Relaxed crystal structures

Na2MgGeTe4 (I-4), relaxed in r2SCAN+rVV10:
{"group": "I-4", "cell": {"a": 7.429, "c": 9.798}, "sites": [["Na", "2a", 0, 0, 0], ["Na", "2c", 0, 0.5, 0.25], ["Ge", "2b", 0, 0, 0.5], ["Mg", "2d", 0, 0.5, 0.75], ["Te", "8g", 0.3026, 0.2757, 0.1355]]}

Na4In3AlTe8 (P-4), relaxed in r2SCAN+rVV10:
{"group": "P-4", "cell": {"a": 7.249, "c": 10.987}, "sites": [["Al", "1a", 0, 0, 0], ["In", "1d", 0.5, 0.5, 0.5], ["In", "2g", 0, 0.5, 0.2445], ["Na", "1b", 0, 0, 0.5], ["Na", "1c", 0.5, 0.5, 0], ["Na", "2g", 0, 0.5, 0.7671], ["Te", "4h", 0.2052, 0.242, 0.113], ["Te", "4h", 0.7187, 0.7465, 0.6306]]}

Na2InAlTe4 (I-4), relaxed in r2SCAN+rVV10:
{"group": "I-4", "cell": {"a": 7.231, "c": 10.709}, "sites": [["Na", "2a", 0, 0, 0], ["Na", "2c", 0, 0.5, 0.25], ["Al", "2b", 0, 0, 0.5], ["In", "2d", 0, 0.5, 0.75], ["Te", "8g", 0.2933, 0.2615, 0.1186]]}

Na2InAlTe4 (Pc), relaxed in r2SCAN+rVV10:
{"group": "Pn", "cell": {"a": 10.333, "b": 7.502, "c": 7.327, "beta": 90.16}, "sites": [["Al", "2a", 0.125, 0.8209, 0], ["In", "2a", 0.8726, 0.681, 0.5004], ["Na", "2a", 0.6189, 0.8257, -0.0324], ["Na", "2a", 0.3824, 0.6809, 0.4802], ["Te", "2a", 0.1108, 0.7803, 0.3538], ["Te", "2a", 0.9001, 0.7143, 0.8789], ["Te", "2a", 0.6441, 0.8474, 0.3913], ["Te", "2a", 0.3431, 0.677, 0.8974]]}

CsAlTe2 (C2/c), relaxed in r2SCAN+rVV10:
{"group": "C2/c", "cell": {"a": 11.906, "b": 11.906, "c": 17.895, "beta": 99.54}, "sites": [["Cs", "8f", 0.463, 0.1866, 0.1025], ["Cs", "8f", 0.2144, 0.0624, 0.6065], ["Al", "8f", 0.3966, 0.1895, 0.8309], ["Al", "8f", 0.1435, 0.0637, 0.3308], ["Te", "4e", 0, 0.9284, 0.25], ["Te", "4e", 0, 0.4457, 0.25], ["Te", "8f", 0.2079, 0.4371, 0.0799], ["Te", "8f", 0.2587, 0.1873, 0.2502], ["Te", "8f", 0.457, 0.3132, 0.5771]]}

CsGaTe2 (C2/c), relaxed in vdW-DF-cx:
{"group": "C2/c", "cell": {"a": 11.819, "b": 11.818, "c": 17.971, "beta": 99.4}, "sites": [["Cs", "8f", 0.4631, 0.1871, 0.0984], ["Cs", "8f", 0.215, 0.0633, 0.6087], ["Ga", "8f", 0.3958, 0.1882, 0.8298], ["Ga", "8f", 0.1444, 0.0629, 0.3282], ["Te", "4e", 0, 0.922, 0.25], ["Te", "4e", 0, 0.4519, 0.25], ["Te", "8f", 0.2076, 0.4383, 0.0787], ["Te", "8f", 0.2648, 0.1875, 0.2491], ["Te", "8f", 0.4561, 0.3135, 0.5786]]}

KGaTe2 (C2/c), relaxed in vdW-DF-cx:
{"group": "C2/c", "cell": {"a": 11.806, "b": 11.778, "c": 16.587, "beta": 102.89}, "sites": [["K", "8f", 0.4566, 0.2045, 0.1047], ["K", "8f", 0.214, 0.0541, 0.6189], ["Ga", "8f", 0.4066, 0.1694, 0.84], ["Ga", "8f", 0.1534, 0.0806, 0.3356], ["Te", "4e", 0, 0.9398, 0.25], ["Te", "4e", 0, 0.4708, 0.25], ["Te", "8f", 0.1818, 0.4663, 0.0621], ["Te", "8f", 0.2614, 0.2023, 0.2424], ["Te", "8f", 0.4231, 0.2825, 0.5626]]}

KGaTe2 (Cc), relaxed in r2SCAN+rVV10:
{"group": "Cc", "cell": {"a": 11.818, "b": 11.793, "c": 16.31, "beta": 100.52}, "sites": [["K", "4a", 0, 0.0534, 0], ["K", "4a", 0.0657, 0.4289, 0.7634], ["K", "4a", 0.2528, 0.2038, 0.4935], ["K", "4a", 0.3232, 0.1719, 0.7755], ["Ga", "4a", 0.1575, 0.4398, 0.049], ["Ga", "4a", 0.2002, 0.1833, 0.2182], ["Ga", "4a", 0.4019, 0.1936, 0.039], ["Ga", "4a", 0.4499, 0.4321, 0.2267], ["Te", "4a", 0.0201, 0.4249, 0.4464], ["Te", "4a", 0.0394, 0.3116, 0.1335], ["Te", "4a", 0.0606, 0.1869, 0.6326], ["Te", "4a", 0.1134, 0.0491, 0.3212], ["Te", "4a", 0.2658, 0.3354, 0.9435], ["Te", "4a", 0.2919, 0.0516, 0.1181], ["Te", "4a", 0.2996, 0.427, 0.6478], ["Te", "4a", 0.3639, 0.2886, 0.3216]]}

Na4In3AlTe8 (P-42m), relaxed in r2SCAN+rVV10:
{"group": "P-42m", "cell": {"a": 8.26, "c": 7.115}, "sites": [["Al", "1a", 0, 0, 0], ["In", "1c", 0, 0, 0.5], ["In", "1d", 0.5, 0.5, 0], ["In", "1b", 0.5, 0.5, 0.5], ["Na", "2e", 0.5, 0, 0], ["Na", "2f", 0.5, 0, 0.5], ["Te", "4n", 0.1782, 0.1782, 0.7669], ["Te", "4n", 0.6864, 0.6864, 0.2516]]}

Na4In3AlTe8 (Cc), relaxed in r2SCAN+rVV10:
{"group": "Cc", "cell": {"a": 11.701, "b": 12.302, "c": 15.207, "beta": 102.06}, "sites": [["Na", "4a", 0, 0.014, 0], ["Na", "4a", 0.0623, 0.4097, 0.7524], ["Na", "4a", 0.276, 0.2241, 0.5045], ["Na", "4a", 0.3214, 0.1196, 0.7761], ["Al", "4a", 0.1781, 0.4491, 0.0323], ["In", "4a", 0.2132, 0.208, 0.2285], ["In", "4a", 0.4153, 0.1929, 0.0218], ["In", "4a", 0.4817, 0.4336, 0.2424], ["Te", "4a", 0.0567, 0.4098, 0.4184], ["Te", "4a", 0.0499, 0.3522, 0.1319], ["Te", "4a", 0.0966, 0.1957, 0.6363], ["Te", "4a", 0.1576, 0.0544, 0.3508], ["Te", "4a", 0.2829, 0.3516, 0.916], ["Te", "4a", 0.2827, 0.0604, 0.108], ["Te", "4a", 0.3275, 0.4252, 0.6396], ["Te", "4a", 0.4137, 0.277, 0.3517]]}

KGaTe2 (C2), relaxed in r2SCAN+rVV10:
{"group": "C2", "cell": {"a": 11.805, "b": 11.829, "c": 16.288, "beta": 100.39}, "sites": [["K", "4c", 0.7739, 0.929, 0.1328], ["K", "4c", 0.0182, 0.6829, 0.1396], ["K", "4c", 0.709, 0.5545, 0.3696], ["K", "4c", 0.9492, 0.3097, 0.3579], ["Ga", "4c", 0.1489, 0.0748, 0.0844], ["Ga", "4c", 0.9051, 0.3213, 0.0946], ["Ga", "4c", 0.857, 0.9478, 0.4068], ["Ga", "4c", 0.1074, 0.7004, 0.415], ["Te", "4c", 0.8096, 0.4632, 0.1869], ["Te", "4c", 0.0711, 0.2098, 0.19], ["Te", "4c", 0.7161, 0.0873, 0.3123], ["Te", "4c", 0.9766, 0.8382, 0.3115], ["Te", "2a", 0, 0.9352, 0], ["Te", "2a", 0, 0.4554, 0], ["Te", "4c", 0.256, 0.1916, -0.0154], ["Te", "2b", 0, 0.0829, 0.5], ["Te", "2b", 0, 0.5616, 0.5], ["Te", "4c", 0.7354, 0.8173, 0.4853]]}
